Relaxed structures from a DFT study of HCl adsorbed on Ni-terminated δ-Ni2Si(100) (axes b < a < c)

They can include metastable forms and reference structures, such as a clean host or a free molecule. Learned potentials proposed many of the starting structures, and made any amorphous part.

A slab (ClHNi48Si24), relaxed in rev-vdW-DF2 with the first 32 atoms held:
74
Lattice="10.2355 0 0 -0.551 10.2207 0 0 0 22.5" pbc="T T F"
Ni 0.311 1.679 6
Ni 7.85 4.234 6
Ni 5.154 6.789 6
Ni 2.457 9.344 6
Ni 4.737 0.949 6.646
Ni 2.041 3.504 6.646
Ni 9.58 6.059 6.646
Ni 6.883 8.614 6.646
Si 9.008 0.055 6.872
Si 6.311 2.61 6.872
Si 3.615 5.165 6.872
Si 0.918 7.72 6.872
Si 2.542 1.332 7.232
Si -0.155 3.887 7.232
Si 7.384 6.443 7.232
Si 4.687 8.998 7.232
Ni 8.507 2.226 7.459
Ni 5.81 4.782 7.459
Ni 3.114 7.337 7.459
Ni 0.417 9.892 7.459
Ni 6.777 0.401 8.104
Ni 4.081 2.956 8.104
Ni 1.384 5.511 8.104
Ni 8.923 8.067 8.104
Ni 0.762 2.154 8.508
Ni 8.3 4.709 8.508
Ni 5.604 7.264 8.508
Ni 2.907 9.819 8.508
Ni 9.268 0.329 9.154
Ni 6.571 2.884 9.154
Ni 3.874 5.439 9.154
Ni 1.178 7.994 9.154
Si 5 1.22 9.331
Si 2.297 3.78 9.331
Si 9.837 6.335 9.346
Si 7.144 8.886 9.346
Si 8.735 2.465 9.786
Si 6.032 5.016 9.788
Si 3.34 7.577 9.786
Si 0.642 10.129 9.79
Ni 2.776 1.579 9.909
Ni 0.078 4.136 9.925
Ni 7.616 6.687 9.93
Ni 4.923 9.243 9.924
Ni 7.201 0.838 10.534
Ni 1.798 5.958 10.534
Ni 9.341 8.508 10.538
Ni 4.486 3.384 10.584
Ni 0.35 1.719 11.046
Ni 7.892 4.273 11.041
Ni 5.19 6.833 11.041
Ni 2.495 9.385 11.046
Ni 4.711 0.928 11.558
Ni 2.021 3.477 11.559
Ni 9.557 6.037 11.577
Ni 6.862 8.59 11.577
Si 2.53 1.319 12.23
Ni 8.48 2.195 12.216
Si 6.243 2.541 12.223
Ni 5.791 4.761 12.206
Si 3.549 5.093 12.223
Ni 3.084 7.309 12.216
Ni 0.391 9.864 12.217
Si -0.168 3.867 12.253
Si 7.37 6.427 12.262
Si 0.847 7.648 12.286
Si 4.667 8.984 12.253
Si 8.389 10.2 12.286
Ni 6.735 0.366 12.886
Ni 1.351 5.467 12.886
Ni 8.885 8.026 12.904
Ni 4.049 2.923 12.976
Cl 4.033 2.903 15.304
H 4.902 3.832 15.573

A slab (ClHNi48Si24), relaxed in rev-vdW-DF2 with the first 32 atoms held:
74
Lattice="10.2355 0 0 -0.551 10.2207 0 0 0 22.5" pbc="T T F"
Ni 0.311 1.679 6
Ni 7.85 4.234 6
Ni 5.154 6.789 6
Ni 2.457 9.344 6
Ni 4.737 0.949 6.646
Ni 2.041 3.504 6.646
Ni 9.58 6.059 6.646
Ni 6.883 8.614 6.646
Si 9.008 0.055 6.872
Si 6.311 2.61 6.872
Si 3.615 5.165 6.872
Si 0.918 7.72 6.872
Si 2.542 1.332 7.232
Si -0.155 3.887 7.232
Si 7.384 6.443 7.232
Si 4.687 8.998 7.232
Ni 8.507 2.226 7.459
Ni 5.81 4.782 7.459
Ni 3.114 7.337 7.459
Ni 0.417 9.892 7.459
Ni 6.777 0.401 8.104
Ni 4.081 2.956 8.104
Ni 1.384 5.511 8.104
Ni 8.923 8.067 8.104
Ni 0.762 2.154 8.508
Ni 8.3 4.709 8.508
Ni 5.604 7.264 8.508
Ni 2.907 9.819 8.508
Ni 9.268 0.329 9.154
Ni 6.571 2.884 9.154
Ni 3.874 5.439 9.154
Ni 1.178 7.994 9.154
Si 4.994 1.225 9.331
Si 2.298 3.779 9.346
Si 9.841 6.331 9.347
Si 7.145 8.886 9.331
Si 8.729 2.46 9.788
Si 6.036 5.022 9.787
Si 3.338 7.574 9.791
Si 0.645 10.13 9.787
Ni 2.774 1.581 9.924
Ni 0.077 4.132 9.93
Ni 7.619 6.688 9.925
Ni 4.921 9.245 9.909
Ni 4.494 3.403 10.534
Ni 1.802 5.952 10.539
Ni 9.347 8.504 10.534
Ni 7.183 0.829 10.584
Ni 0.353 1.717 11.041
Ni 7.886 4.277 11.041
Ni 5.191 6.828 11.046
Ni 2.495 9.384 11.046
Ni 4.718 0.921 11.559
Ni 2.018 3.481 11.577
Ni 9.558 6.035 11.577
Ni 6.856 8.593 11.558
Ni 8.487 2.205 12.207
Si 6.245 2.537 12.224
Ni 5.781 4.752 12.217
Ni 3.086 7.309 12.217
Si 4.675 8.983 12.229
Ni 0.39 9.861 12.217
Si 8.389 10.206 12.222
Si 2.528 1.311 12.253
Si -0.17 3.872 12.262
Si 3.543 5.093 12.287
Si 7.363 6.428 12.253
Si 0.848 7.644 12.287
Ni 4.047 2.912 12.886
Ni 1.345 5.471 12.905
Ni 8.879 8.031 12.886
Ni 6.745 0.366 12.975
Cl 6.72 0.34 15.302
H 7.582 1.274 15.578

A slab (ClHNi48Si24), relaxed in rev-vdW-DF2 with the first 32 atoms held:
74
Lattice="10.2355 0 0 -0.551 10.2207 0 0 0 22.5" pbc="T T F"
Ni 0.311 1.679 6
Ni 7.85 4.234 6
Ni 5.154 6.789 6
Ni 2.457 9.344 6
Ni 4.737 0.949 6.646
Ni 2.041 3.504 6.646
Ni 9.58 6.059 6.646
Ni 6.883 8.614 6.646
Si 9.008 0.055 6.872
Si 6.311 2.61 6.872
Si 3.615 5.165 6.872
Si 0.918 7.72 6.872
Si 2.542 1.332 7.232
Si -0.155 3.887 7.232
Si 7.384 6.443 7.232
Si 4.687 8.998 7.232
Ni 8.507 2.226 7.459
Ni 5.81 4.782 7.459
Ni 3.114 7.337 7.459
Ni 0.417 9.892 7.459
Ni 6.777 0.401 8.104
Ni 4.081 2.956 8.104
Ni 1.384 5.511 8.104
Ni 8.923 8.067 8.104
Ni 0.762 2.154 8.508
Ni 8.3 4.709 8.508
Ni 5.604 7.264 8.508
Ni 2.907 9.819 8.508
Ni 9.268 0.329 9.154
Ni 6.571 2.884 9.154
Ni 3.874 5.439 9.154
Ni 1.178 7.994 9.154
Si 5.001 1.22 9.331
Si 2.298 3.781 9.33
Si 9.838 6.335 9.345
Si 7.144 8.887 9.345
Si 8.734 2.465 9.787
Si 6.031 5.014 9.791
Si 3.34 7.576 9.787
Si 0.641 10.129 9.791
Ni 2.776 1.58 9.905
Ni 0.077 4.136 9.924
Ni 7.616 6.687 9.927
Ni 4.923 9.243 9.924
Ni 7.2 0.838 10.534
Ni 1.797 5.957 10.534
Ni 9.341 8.508 10.539
Ni 4.486 3.384 10.587
Ni 0.347 1.718 11.046
Ni 7.89 4.273 11.042
Ni 5.19 6.831 11.042
Ni 2.494 9.382 11.046
Ni 4.711 0.925 11.557
Ni 2.019 3.477 11.557
Ni 9.556 6.037 11.576
Ni 6.862 8.59 11.576
Si 2.526 1.316 12.217
Ni 8.478 2.195 12.216
Si 6.24 2.539 12.231
Ni 5.79 4.76 12.213
Si 3.549 5.09 12.235
Ni 3.084 7.306 12.216
Ni 0.389 9.863 12.22
Si -0.17 3.866 12.252
Si 7.369 6.427 12.258
Si 0.846 7.647 12.287
Si 4.667 8.981 12.253
Si 8.388 10.2 12.288
Ni 6.734 0.364 12.886
Ni 1.349 5.466 12.887
Ni 8.884 8.025 12.905
Ni 4.045 2.918 12.975
Cl 4.043 2.917 15.307
H 3.248 1.936 15.616

A slab (ClHNi48Si24), relaxed in rev-vdW-DF2 with the first 32 atoms held:
74
Lattice="10.2355 0 0 -0.551 10.2207 0 0 0 22.5" pbc="T T F"
Ni 0.311 1.679 6
Ni 7.85 4.234 6
Ni 5.154 6.789 6
Ni 2.457 9.344 6
Ni 4.737 0.949 6.646
Ni 2.041 3.504 6.646
Ni 9.58 6.059 6.646
Ni 6.883 8.614 6.646
Si 9.008 0.055 6.872
Si 6.311 2.61 6.872
Si 3.615 5.165 6.872
Si 0.918 7.72 6.872
Si 2.542 1.332 7.232
Si -0.155 3.887 7.232
Si 7.384 6.443 7.232
Si 4.687 8.998 7.232
Ni 8.507 2.226 7.459
Ni 5.81 4.782 7.459
Ni 3.114 7.337 7.459
Ni 0.417 9.892 7.459
Ni 6.777 0.401 8.104
Ni 4.081 2.956 8.104
Ni 1.384 5.511 8.104
Ni 8.923 8.067 8.104
Ni 0.762 2.154 8.508
Ni 8.3 4.709 8.508
Ni 5.604 7.264 8.508
Ni 2.907 9.819 8.508
Ni 9.268 0.329 9.154
Ni 6.571 2.884 9.154
Ni 3.874 5.439 9.154
Ni 1.178 7.994 9.154
Si 4.996 1.216 9.312
Si 2.294 3.777 9.313
Si 9.833 6.337 9.347
Si 7.147 8.882 9.347
Si 8.744 2.465 9.791
Si 6.041 5.025 9.776
Si 3.339 7.587 9.791
Si 0.641 10.128 9.784
Ni 2.782 1.586 9.903
Ni 0.076 4.137 9.921
Ni 7.613 6.684 9.932
Ni 4.924 9.241 9.92
Ni 7.207 0.824 10.528
Ni 1.783 5.963 10.528
Ni 9.331 8.498 10.534
Ni 4.52 3.42 10.564
Ni 0.388 1.727 11.061
Ni 7.82 4.254 11.067
Ni 5.175 6.76 11.067
Ni 2.501 9.423 11.062
Ni 4.698 0.972 11.539
Ni 2.066 3.465 11.541
Ni 9.536 6.006 11.574
Ni 6.833 8.568 11.574
Si 6.279 2.55 12.138
Si 3.558 5.129 12.138
Ni 8.508 2.176 12.207
Si -0.146 3.851 12.242
Ni 3.064 7.335 12.208
Si 4.651 9.004 12.241
Ni 0.372 9.844 12.194
Si 2.516 1.303 12.284
Si 7.343 6.399 12.265
Si 0.819 7.63 12.271
Si 8.372 10.172 12.272
Ni 5.773 4.741 12.447
Ni 6.726 0.378 12.865
Ni 1.363 5.459 12.865
Ni 8.862 8.002 12.893
Ni 4.117 2.993 13.001
H 5.114 4.048 13.795
Cl 2.886 1.705 14.479
